Relaxed structures: R-3m Al4C3(0001) on P63/mmc MoSe2(0001)

7 cells of Al4C3(0001) on 7 of MoSe2(0001), with [14-50] along [5-4-10]; the film is strained by −0.6% and −0.6% in the plane and +0.3% along its normal. The learned potential PET-MAD placed the film on the substrate, for up to three pairs of terminations. DFT then relaxed up to 6 Å on each side of the interface, with the rest of the substrate held and the rest of the film rigid, and the same atoms of each slab alone.

The interface (84 Al, 63 C, 28 Mo and 56 Se atoms), relaxed in r2SCAN+rVV10:
231
Lattice="-1.655 8.5995 0 -6.6199 -5.733 0 0 0 64" pbc="T T F"
Se -6.615 -1.911 7.425
Se -3.305 -1.911 7.425
Se -4.96 0.955 7.425
Se -1.65 0.955 7.425
Se -6.615 3.822 7.425
Se -3.305 3.822 7.425
Se -1.65 6.688 7.425
Mo -6.617 -3.823 9.079
Mo -4.962 -0.956 9.079
Mo -1.652 -0.956 9.079
Mo -6.617 1.91 9.079
Mo -3.307 1.91 9.079
Mo -4.962 4.777 9.079
Mo -1.652 4.777 9.079
Se -6.617 -1.912 10.728
Se -3.307 -1.912 10.728
Se -4.962 0.954 10.728
Se -1.653 0.954 10.728
Se -6.617 3.821 10.728
Se -3.308 3.821 10.728
Se -1.653 6.687 10.728
Se -6.62 -3.822 14.013
Se -4.965 -0.955 14.013
Se -1.655 -0.956 14.013
Se -6.62 1.911 14.013
Se -3.31 1.911 14.013
Se -4.965 4.777 14.013
Se -1.655 4.777 14.013
Mo -6.62 -1.911 15.672
Mo -3.31 -1.911 15.672
Mo -4.965 0.956 15.672
Mo -1.655 0.955 15.672
Mo -6.62 3.822 15.672
Mo -3.31 3.822 15.672
Mo -1.655 6.689 15.672
Se -6.62 -3.822 17.332
Se -4.965 -0.955 17.332
Se -1.655 -0.956 17.332
Se -6.62 1.911 17.332
Se -3.31 1.911 17.332
Se -4.965 4.777 17.332
Se -1.655 4.777 17.332
Se -6.62 -1.911 20.576
Se -3.31 -1.911 20.576
Se -4.965 0.956 20.576
Se -1.655 0.955 20.576
Se -6.62 3.822 20.576
Se -3.31 3.822 20.576
Se -1.655 6.689 20.576
Mo -6.62 -3.822 22.235
Mo -4.965 -0.955 22.235
Mo -1.655 -0.956 22.235
Mo -6.62 1.911 22.235
Mo -3.31 1.911 22.235
Mo -4.965 4.777 22.235
Mo -1.655 4.777 22.235
Se -6.62 -1.911 23.895
Se -3.31 -1.911 23.895
Se -4.965 0.956 23.895
Se -1.655 0.955 23.895
Se -6.62 3.822 23.895
Se -3.31 3.822 23.895
Se -1.655 6.689 23.895
Se -6.626 -3.819 27.099
Se -1.654 -0.951 27.099
Se -4.963 -0.949 27.096
Se -6.628 1.913 27.096
Se -3.311 1.909 27.098
Se -4.966 4.779 27.096
Se -1.655 4.773 27.096
Mo -6.615 -1.908 28.753
Mo -3.308 -1.905 28.752
Mo -4.973 0.961 28.753
Mo -1.657 0.956 28.762
Mo -6.629 3.823 28.751
Mo -3.309 3.816 28.751
Mo -1.659 6.682 28.753
Se -6.617 -3.808 30.414
Se -1.649 -0.963 30.415
Se -4.959 -0.941 30.414
Se -6.638 1.914 30.414
Se -3.324 1.91 30.415
Se -4.966 4.779 30.396
Se -1.65 4.765 30.414
Al -5.236 -3.54 33.594
Al -4.761 -0.269 33.558
Al -1.685 0.967 33.597
Al -7.351 1.787 33.559
Al -4.282 3.013 33.596
Al -1.217 4.249 33.557
Al -3.813 6.295 33.595
C -6.413 -5.045 33.832
C -5.948 -1.765 33.825
C -2.873 -0.533 33.832
C -5.462 1.507 33.826
C -2.39 2.746 33.832
C -4.996 4.789 33.842
C -1.92 6.025 33.825
Al -6.41 -5.048 35.767
Al -5.947 -1.76 35.761
Al -2.876 -0.533 35.767
Al -5.466 1.506 35.762
Al -2.387 2.749 35.767
Al -4.995 4.789 35.776
Al -1.916 6.022 35.762
C -5.233 -3.538 36.769
C -4.761 -0.263 36.771
C -1.684 0.967 36.767
C -7.356 1.784 36.77
C -4.284 3.014 36.769
C -1.211 4.246 36.771
C -3.812 6.292 36.769
Al -4.052 -2.035 37.76
Al -0.978 -0.809 37.759
Al -6.649 0.011 37.76
Al -3.575 1.243 37.759
Al -0.5 2.467 37.759
Al -6.175 3.284 37.76
Al -3.1 4.518 37.76
C -4.048 -2.036 39.674
C -0.975 -0.808 39.674
C -6.649 0.011 39.674
C -3.575 1.24 39.674
C -0.502 2.468 39.674
C -6.176 3.287 39.674
C -3.102 4.516 39.674
Al -5.23 -3.538 40.015
Al -4.757 -0.262 40.015
Al -1.683 0.967 40.015
Al -7.358 1.786 40.015
Al -4.284 3.014 40.015
Al -1.21 4.243 40.015
Al -3.811 6.291 40.015
Al -4.049 -2.036 41.837
Al -0.976 -0.807 41.837
Al -6.65 0.012 41.837
Al -3.576 1.24 41.837
Al -0.503 2.469 41.837
Al -6.177 3.288 41.837
Al -3.104 4.516 41.837
C -5.231 -3.538 42.179
C -4.759 -0.262 42.179
C -1.685 0.967 42.179
C -7.359 1.786 42.179
C -4.286 3.015 42.179
C -1.212 4.243 42.179
C -3.813 6.291 42.179
Al -5.229 -3.539 44.092
Al -4.756 -0.263 44.092
Al -1.683 0.966 44.092
Al -7.357 1.785 44.092
Al -4.283 3.013 44.092
Al -1.21 4.242 44.092
Al -3.811 6.289 44.092
C -4.048 -2.037 45.087
C -0.974 -0.809 45.087
C -6.648 0.01 45.087
C -3.575 1.239 45.087
C -0.501 2.467 45.087
C -6.175 3.286 45.087
C -3.102 4.515 45.087
Al -6.412 -5.04 46.083
Al -5.939 -1.764 46.083
Al -2.865 -0.536 46.083
Al -5.466 1.512 46.083
Al -2.393 2.74 46.083
Al -4.993 4.788 46.083
Al -1.92 6.016 46.083
C -6.412 -5.039 47.996
C -5.94 -1.763 47.996
C -2.866 -0.535 47.996
C -5.467 1.513 47.996
C -2.393 2.741 47.996
C -4.994 4.789 47.996
C -1.92 6.017 47.996
Al -4.048 -2.036 48.337
Al -0.974 -0.808 48.337
Al -6.648 0.011 48.337
Al -3.575 1.24 48.337
Al -0.501 2.468 48.337
Al -6.175 3.287 48.337
Al -3.102 4.516 48.337
Al -6.414 -5.039 50.159
Al -5.941 -1.763 50.159
Al -2.867 -0.534 50.159
Al -5.468 1.513 50.159
Al -2.394 2.742 50.159
Al -4.995 4.789 50.159
Al -1.922 6.018 50.159
C -4.049 -2.036 50.501
C -0.976 -0.807 50.501
C -6.65 0.011 50.501
C -3.577 1.24 50.501
C -0.503 2.469 50.501
C -6.177 3.288 50.501
C -3.104 4.516 50.501
Al -4.046 -2.042 52.41
Al -0.973 -0.814 52.41
Al -6.647 0.006 52.41
Al -3.573 1.234 52.41
Al -0.5 2.462 52.41
Al -6.174 3.282 52.41
Al -3.101 4.51 52.41
C -6.413 -5.044 53.392
C -5.94 -1.768 53.392
C -2.866 -0.54 53.392
C -5.467 1.508 53.392
C -2.393 2.736 53.392
C -4.994 4.784 53.392
C -1.921 6.012 53.392
Al -5.228 -3.543 54.403
Al -4.756 -0.267 54.403
Al -1.682 0.962 54.403
Al -7.356 1.781 54.403
Al -4.283 3.009 54.403
Al -1.209 4.238 54.403
Al -3.81 6.285 54.403
C -5.232 -3.545 56.344
C -4.759 -0.269 56.344
C -1.686 0.96 56.344
C -7.36 1.779 56.344
C -4.286 3.007 56.344
C -1.213 4.236 56.344
C -3.813 6.284 56.344
Al -6.414 -5.045 56.59
Al -5.941 -1.769 56.59
Al -2.868 -0.541 56.59
Al -5.468 1.507 56.59
Al -2.395 2.736 56.59
Al -4.995 4.783 56.59
Al -1.922 6.011 56.59

The strained slab of R-3m Al4C3(0001) alone (84 Al and 63 C atoms), relaxed in r2SCAN+rVV10:
147
Lattice="-1.655 8.5995 0 -6.6199 -5.733 0 0 0 38.4" pbc="T T F"
Al -5.233 -3.537 7.711
Al -4.76 -0.261 7.711
Al -1.686 0.968 7.711
Al -7.361 1.787 7.711
Al -4.287 3.015 7.711
Al -1.214 4.243 7.711
Al -3.814 6.291 7.711
C -6.415 -5.039 7.942
C -5.942 -1.762 7.942
C -2.869 -0.534 7.942
C -5.469 1.514 7.942
C -2.396 2.742 7.942
C -4.997 4.79 7.942
C -1.923 6.018 7.942
Al -6.414 -5.038 9.88
Al -5.942 -1.762 9.88
Al -2.868 -0.534 9.88
Al -5.469 1.514 9.88
Al -2.395 2.742 9.88
Al -4.996 4.79 9.88
Al -1.923 6.018 9.88
C -5.232 -3.537 10.881
C -4.759 -0.261 10.881
C -1.686 0.968 10.881
C -7.36 1.787 10.881
C -4.286 3.015 10.881
C -1.213 4.244 10.881
C -3.814 6.291 10.881
Al -4.05 -2.035 11.874
Al -0.976 -0.807 11.874
Al -6.651 0.012 11.874
Al -3.577 1.241 11.874
Al -0.503 2.469 11.874
Al -6.178 3.288 11.874
Al -3.104 4.517 11.874
C -4.05 -2.035 13.787
C -0.977 -0.806 13.787
C -6.651 0.013 13.787
C -3.577 1.241 13.787
C -0.504 2.47 13.787
C -6.178 3.289 13.787
C -3.105 4.517 13.787
Al -5.232 -3.536 14.128
Al -4.759 -0.26 14.128
Al -1.685 0.968 14.128
Al -7.36 1.787 14.128
Al -4.286 3.016 14.128
Al -1.213 4.244 14.128
Al -3.813 6.292 14.128
Al -4.051 -2.034 15.95
Al -0.978 -0.806 15.95
Al -6.652 0.013 15.95
Al -3.579 1.242 15.95
Al -0.505 2.47 15.95
Al -6.179 3.289 15.95
Al -3.106 4.518 15.95
C -5.234 -3.536 16.292
C -4.761 -0.26 16.292
C -1.687 0.969 16.292
C -7.361 1.788 16.292
C -4.288 3.016 16.292
C -1.214 4.245 16.292
C -3.815 6.292 16.292
Al -5.231 -3.537 18.205
Al -4.758 -0.261 18.205
Al -1.685 0.967 18.205
Al -7.359 1.786 18.205
Al -4.286 3.015 18.205
Al -1.212 4.243 18.205
Al -3.813 6.291 18.205
C -4.05 -2.036 19.201
C -0.976 -0.807 19.201
C -6.65 0.012 19.201
C -3.577 1.24 19.201
C -0.503 2.469 19.201
C -6.178 3.288 19.201
C -3.104 4.516 19.201
Al -6.414 -5.039 20.196
Al -5.941 -1.763 20.196
Al -2.868 -0.534 20.196
Al -5.468 1.513 20.196
Al -2.395 2.742 20.196
Al -4.995 4.789 20.196
Al -1.922 6.018 20.196
C -6.414 -5.038 22.109
C -5.942 -1.762 22.109
C -2.868 -0.533 22.109
C -5.469 1.514 22.109
C -2.395 2.743 22.109
C -4.996 4.79 22.109
C -1.922 6.019 22.109
Al -4.05 -2.035 22.451
Al -0.976 -0.806 22.451
Al -6.65 0.013 22.451
Al -3.577 1.241 22.451
Al -0.503 2.47 22.451
Al -6.178 3.289 22.451
Al -3.104 4.517 22.451
Al -6.416 -5.037 24.272
Al -5.943 -1.761 24.272
Al -2.869 -0.533 24.272
Al -5.47 1.515 24.272
Al -2.396 2.743 24.272
Al -4.997 4.791 24.272
Al -1.924 6.019 24.272
C -4.051 -2.035 24.614
C -0.978 -0.806 24.614
C -6.652 0.013 24.614
C -3.579 1.242 24.614
C -0.505 2.47 24.614
C -6.179 3.289 24.614
C -3.106 4.518 24.614
Al -4.048 -2.04 26.523
Al -0.975 -0.812 26.523
Al -6.649 0.007 26.523
Al -3.576 1.236 26.523
Al -0.502 2.464 26.523
Al -6.176 3.283 26.523
Al -3.103 4.512 26.523
C -6.415 -5.043 27.506
C -5.942 -1.767 27.506
C -2.868 -0.538 27.506
C -5.469 1.509 27.506
C -2.395 2.738 27.506
C -4.996 4.785 27.506
C -1.923 6.014 27.506
Al -5.231 -3.541 28.516
Al -4.758 -0.265 28.516
Al -1.684 0.963 28.516
Al -7.358 1.782 28.516
Al -4.285 3.011 28.516
Al -1.211 4.239 28.516
Al -3.812 6.287 28.516
C -5.234 -3.543 30.457
C -4.761 -0.267 30.457
C -1.688 0.961 30.457
C -7.362 1.781 30.457
C -4.288 3.009 30.457
C -1.215 4.237 30.457
C -3.816 6.285 30.457
Al -6.416 -5.044 30.703
Al -5.943 -1.768 30.703
Al -2.87 -0.539 30.703
Al -5.47 1.508 30.703
Al -2.397 2.737 30.703
Al -4.997 4.785 30.703
Al -1.924 6.013 30.703
